Relaxed point defects in N2MgLi4 (C2/m)

Each is one defect in a periodic cell, named by the atoms that it adds and removes. Nearby atoms may have rearranged, and its site needn't be the most stable one. Unless it was free, the lattice is the bulk crystal's, which may come from another functional.

Mg in place of one Li atom (Li103Mg27N52, charge +1), relaxed in r2SCAN:
182
Lattice="1.955 -3.5881 -12.2652 -7.7084 -8.9702 6.191 -12.4844 0 -6.0159" pbc="T T T"
N -9.308 -3.586 -17.097
N -12.253 -5.38 -16.484
Li -10.146 -5.386 -16.011
Li -12.885 -7.168 -15.341
Li -9.156 -3.589 -15.093
Li -11.883 -5.385 -14.417
Li -5.27 -3.588 -14.399
N -3.049 -3.59 -14.025
N -9.783 -5.393 -13.942
Li -7.918 -5.383 -13.567
Li -1.174 -3.588 -13.643
N -5.975 -5.372 -13.385
N -12.711 -7.168 -13.338
Mg -10.59 -7.185 -13.128
Mg -10.584 -3.594 -13.133
Li -13.207 -8.943 -12.631
Li -13.166 -5.371 -12.599
Li -6.482 -3.588 -12.589
Li -3.118 -3.589 -11.771
Li -16.575 -10.759 -11.652
Li -9.872 -8.993 -11.693
Li -9.865 -5.391 -11.706
Mg 1.041 -3.589 -11.281
Mg -12.475 -10.707 -11.199
Mg -12.455 -7.163 -11.174
Mg -5.697 -5.385 -11.218
Mg -12.441 -3.586 -11.163
N -10.333 -7.196 -10.961
N -3.581 -5.376 -11.036
N -10.322 -3.596 -10.964
Li -8.383 -7.185 -10.789
Li -1.638 -5.382 -10.844
Li -8.385 -3.598 -10.769
Li -15.111 -8.944 -10.73
N -6.51 -7.177 -10.413
N -6.508 -3.588 -10.41
N -13.246 -8.958 -10.342
N -13.248 -5.377 -10.347
Li -11.195 -8.913 -9.871
Li -4.402 -7.182 -9.939
Li -11.142 -5.379 -9.881
Li -4.402 -3.59 -9.946
Li -11.132 -1.8 -9.885
Li -17.849 -10.764 -9.824
Li -7.126 -8.962 -9.251
Li -7.135 -5.39 -9.268
Li -0.389 -3.589 -9.323
Li -7.137 -1.808 -9.27
Li -13.842 -10.714 -9.187
Li -13.868 -7.158 -9.2
Li -10.133 -7.164 -8.962
Li -3.408 -5.382 -9.029
Li -10.142 -3.591 -8.958
Li -10.012 -10.531 -8.923
Li -16.863 -8.967 -8.908
Li -6.136 -3.598 -8.351
Li -12.876 -8.937 -8.254
Li -6.128 -7.169 -8.345
Li -12.861 -5.378 -8.281
N -4.032 -7.162 -7.875
N -4.033 -3.572 -7.868
N -17.486 -10.77 -7.758
N -10.743 -8.959 -7.814
N -10.759 -5.384 -7.814
N -10.76 -1.795 -7.817
Li -2.168 -7.146 -7.509
Li -2.16 -3.584 -7.5
Li -15.624 -10.766 -7.38
Li -8.878 -8.892 -7.368
Li -15.615 -7.179 -7.367
Li -8.894 -5.41 -7.441
Li -8.897 -1.775 -7.45
N -6.942 -8.966 -7.256
N -6.952 -5.384 -7.265
N -0.219 -3.584 -7.318
N -6.957 -1.802 -7.259
N -13.681 -10.775 -7.193
N -13.671 -7.19 -7.192
N -13.676 -3.598 -7.19
Mg -4.822 -8.965 -7.065
Mg -4.832 -5.367 -7.06
Mg -4.852 -1.793 -7.087
Mg -11.565 -10.762 -7.017
Mg -11.556 -7.17 -6.996
Mg -11.557 -3.588 -6.997
Li -7.454 -3.611 -6.558
Li -0.67 -1.789 -6.585
Li -7.405 -10.764 -6.518
Li -7.371 -7.171 -6.506
Li -14.153 -8.978 -6.44
Li -14.1 -5.4 -6.436
Li -10.836 -8.974 -5.579
Li -4.11 -7.161 -5.641
Li -10.828 -5.384 -5.57
Li -4.115 -3.561 -5.622
Li -10.824 -1.795 -5.572
Li -17.564 -10.771 -5.519
Mg -6.666 -8.976 -5.095
Mg -6.692 -5.383 -5.097
Mg -6.72 -1.85 -5.126
Mg -13.4 -10.764 -5.027
Mg -13.403 -7.189 -5.022
Mg -13.405 -3.586 -5.025
N -4.556 -8.96 -4.897
N -4.574 -5.357 -4.891
N -4.567 -1.73 -4.866
N -11.284 -10.769 -4.845
N -18.021 -8.974 -4.78
N -11.285 -7.181 -4.828
N -11.29 -3.592 -4.827
Li -9.339 -10.763 -4.656
Li -9.344 -7.185 -4.655
Li -2.628 -5.366 -4.721
Li -2.603 -1.78 -4.727
Li -16.081 -8.979 -4.591
Li -16.078 -5.381 -4.597
Li -9.358 -3.603 -4.647
N -7.471 -10.765 -4.28
N -7.476 -7.181 -4.282
N -7.491 -3.596 -4.267
N -0.753 -1.789 -4.333
N -14.209 -8.976 -4.213
N -14.209 -5.387 -4.218
Li -12.094 -8.969 -3.752
Li -5.378 -7.177 -3.81
Li -5.433 -3.64 -3.795
Li -12.109 -5.382 -3.749
Li -1.376 -3.591 -3.175
Li -8.064 -8.975 -3.145
Li -14.849 -7.163 -3.075
Li -8.11 -5.399 -3.129
Li -8.087 -1.843 -3.112
Li -4.368 -5.397 -2.886
Li -11.105 -10.778 -2.84
Li -17.857 -8.973 -2.784
Li -11.105 -7.165 -2.831
Li -11.117 -3.587 -2.823
Li -4.256 -2.023 -2.842
Li -0.375 -1.795 -2.261
Li -7.099 -10.771 -2.212
Li -13.848 -8.971 -2.182
Li -7.1 -7.181 -2.211
Li -13.843 -5.371 -2.157
Li -7.121 -3.622 -2.18
N -11.725 -8.971 -1.682
N -4.997 -7.177 -1.744
N -11.741 -5.395 -1.666
N -4.991 -3.601 -1.74
Li -9.831 -8.969 -1.397
Li -16.605 -7.195 -1.257
Li -9.869 -5.377 -1.296
Li -3.126 -3.674 -1.287
N -7.916 -8.967 -1.135
N -14.666 -7.167 -1.066
N -7.923 -5.376 -1.126
Mg -5.797 -8.974 -0.93
Mg -12.56 -7.178 -0.892
Mg -5.801 -5.393 -0.922
Mg -5.813 -1.798 -0.941
Mg -19.259 -8.969 -0.81
Li -8.378 -7.175 -0.391
Li -8.399 -3.584 -0.367
Li -1.655 -1.799 -0.44
Li -15.073 -8.969 -0.326
Li -11.661 -8.971 0.392
Li -5.071 -7.181 0.504
Li -5.091 -3.588 0.5
Mg -7.652 -8.969 1.037
Mg -7.657 -5.382 1.043
N -5.537 -5.383 1.24
N -12.276 -7.24 1.324
Li -10.311 -7.189 1.463
Li -17.013 -8.968 1.555
N -15.109 -8.97 1.922
N -8.46 -7.177 1.855
Li -6.354 -7.172 2.322
Mg -13.003 -8.97 2.377
Li -9.06 -8.969 3.006
Li -5.352 -5.384 3.243
Li -8.082 -7.172 3.926
N -5.982 -7.174 4.387
N -8.899 -8.972 5.009

Li in place of one Mg atom (Li105Mg25N52, charge -1), relaxed in r2SCAN:
182
Lattice="1.955 -3.5881 -12.2652 -7.7084 -8.9702 6.191 -12.4844 0 -6.0159" pbc="T T T"
N -9.332 -3.583 -17.089
N -12.239 -5.38 -16.491
Li -10.108 -5.388 -16.025
Li -12.811 -7.096 -15.303
Li -9.288 -3.589 -14.962
Li -5.144 -3.587 -14.467
Li -11.778 -5.262 -14.373
N -9.743 -5.438 -13.985
N -3.03 -3.588 -14.008
Li -7.899 -5.375 -13.588
Li -1.161 -3.587 -13.63
N -5.947 -5.377 -13.39
N -12.691 -7.194 -13.322
Mg -10.564 -7.187 -13.149
Li -10.595 -3.588 -13.144
Li -13.143 -8.975 -12.579
Li -13.16 -5.384 -12.624
Li -6.433 -3.588 -12.643
Li -9.917 -5.277 -11.853
Li -3.1 -3.589 -11.764
Li -16.56 -10.763 -11.655
Li -9.829 -8.966 -11.706
Mg 1.043 -3.587 -11.27
Mg -12.422 -10.768 -11.159
Mg -12.412 -7.16 -11.169
Mg -5.685 -5.378 -11.226
Mg -12.368 -3.589 -11.229
N -10.302 -7.165 -10.986
N -3.564 -5.382 -11.028
Li -1.619 -5.394 -10.858
N -10.294 -3.588 -10.889
Li -8.373 -7.09 -10.829
Li -8.375 -3.588 -10.778
Li -15.085 -8.961 -10.726
N -6.496 -7.169 -10.416
N -13.214 -5.378 -10.359
N -6.488 -3.589 -10.409
N -13.217 -8.969 -10.347
Li -11.12 -8.967 -9.89
Li -4.385 -7.17 -9.946
Li -11.058 -5.353 -9.916
Li -4.392 -3.588 -9.941
Li -11.06 -1.824 -9.916
Li -17.816 -10.763 -9.834
Li -7.134 -8.954 -9.276
Li -7.118 -5.372 -9.266
Li -0.429 -3.588 -9.323
Li -7.121 -1.803 -9.262
Li -13.845 -10.755 -9.196
Li -13.836 -7.167 -9.208
Li -10.119 -10.762 -8.966
Li -10.125 -7.168 -8.982
Li -3.381 -5.378 -9.025
Li -16.852 -8.977 -8.911
Li -10.111 -3.588 -8.929
Li -12.845 -8.967 -8.283
Li -6.121 -7.174 -8.35
Li -12.819 -5.38 -8.306
Li -6.118 -3.588 -8.343
N -4.016 -7.172 -7.883
N -4.037 -3.585 -7.88
N -17.45 -10.711 -7.795
N -10.743 -8.977 -7.818
N -10.735 -5.391 -7.803
N -10.74 -1.787 -7.802
Li -2.142 -7.19 -7.511
Li -2.177 -3.587 -7.492
Li -15.607 -10.773 -7.397
Li -8.877 -8.966 -7.438
Li -15.604 -7.184 -7.386
Li -8.872 -5.39 -7.435
Li -8.878 -1.786 -7.433
N -6.936 -8.965 -7.264
N -6.935 -5.382 -7.258
N -0.255 -3.588 -7.34
N -6.941 -1.792 -7.253
N -13.657 -10.77 -7.197
N -13.66 -7.186 -7.202
N -13.653 -3.59 -7.21
Mg -4.817 -8.967 -7.066
Mg -4.82 -5.381 -7.069
Mg -4.826 -1.792 -7.063
Mg -11.547 -10.769 -7.003
Mg -11.541 -7.18 -7.004
Mg -11.54 -3.591 -6.997
Li -0.674 -1.793 -6.608
Li -7.385 -10.763 -6.514
Li -14.132 -8.98 -6.463
Li -7.392 -7.175 -6.512
Li -14.11 -5.386 -6.472
Li -7.397 -3.588 -6.513
Li -17.624 -10.871 -5.662
Li -10.826 -8.976 -5.579
Li -4.076 -7.169 -5.646
Li -10.808 -5.393 -5.578
Li -4.099 -3.587 -5.645
Li -10.81 -1.786 -5.584
Mg -6.661 -8.97 -5.09
Mg -6.661 -5.381 -5.091
Mg -6.669 -1.792 -5.086
Mg -13.396 -10.769 -5.033
Mg -13.398 -7.184 -5.033
Mg -13.394 -3.589 -5.035
N -4.539 -8.96 -4.911
N -4.544 -5.377 -4.9
N -4.549 -1.794 -4.895
N -11.276 -10.767 -4.834
N -18.011 -8.983 -4.796
N -11.277 -7.188 -4.833
N -11.271 -3.596 -4.845
Li -9.333 -10.754 -4.656
Li -2.594 -5.364 -4.724
Li -9.335 -3.588 -4.653
Li -2.596 -1.811 -4.727
Li -16.082 -9.059 -4.633
Li -9.331 -7.207 -4.63
Li -16.058 -5.354 -4.587
N -7.465 -10.765 -4.284
N -7.458 -7.174 -4.282
N -7.464 -3.589 -4.275
N -0.73 -1.798 -4.346
N -14.206 -8.978 -4.22
N -14.19 -5.386 -4.227
Li -5.357 -7.176 -3.814
Li -12.095 -5.386 -3.753
Li -5.361 -3.586 -3.809
Li -12.101 -8.975 -3.746
Li -1.303 -3.586 -3.223
Li -8.036 -9.051 -3.096
Li -14.845 -7.196 -3.083
Li -8.088 -5.382 -3.129
Li -8.093 -1.798 -3.121
Li -4.362 -5.385 -2.894
Li -4.357 -1.792 -2.894
Li -11.097 -10.768 -2.828
Li -17.842 -8.978 -2.79
Li -11.111 -7.179 -2.827
Li -11.101 -3.586 -2.835
Li -0.335 -1.792 -2.29
Li -7.002 -10.883 -2.166
Li -7.103 -7.181 -2.216
Li -13.845 -5.389 -2.161
Li -7.09 -3.588 -2.206
Li -13.841 -8.973 -2.144
N -4.988 -7.156 -1.751
N -11.727 -8.975 -1.682
N -11.726 -5.407 -1.688
N -4.985 -3.583 -1.743
Li -3.105 -3.588 -1.392
Li -9.851 -8.958 -1.316
Li -9.857 -5.378 -1.309
Li -16.592 -7.179 -1.248
N -7.912 -8.954 -1.117
N -14.653 -7.187 -1.065
N -7.912 -5.373 -1.127
Mg -5.782 -8.961 -0.94
Mg -12.533 -7.18 -0.868
Mg -5.791 -5.383 -0.931
Mg -5.789 -1.79 -0.931
Mg -19.256 -8.964 -0.807
Li -1.617 -1.792 -0.453
Li -8.364 -7.171 -0.375
Li -8.38 -3.579 -0.388
Li -15.135 -8.972 -0.307
Li -5.04 -7.179 0.505
Li -5.061 -3.586 0.486
Li -11.789 -8.974 0.554
Mg -7.636 -8.986 1.035
Mg -7.644 -5.374 1.04
N -5.522 -5.377 1.236
N -12.257 -7.18 1.298
Li -10.311 -7.18 1.472
Li -17.079 -8.969 1.637
N -8.444 -7.174 1.849
N -15.181 -8.971 1.921
Li -6.346 -7.179 2.312
Li -13.072 -8.971 2.383
Li -9.062 -8.977 2.997
Li -5.35 -5.384 3.237
Li -8.078 -7.17 3.912
N -5.973 -7.172 4.382
N -8.887 -8.964 5.001
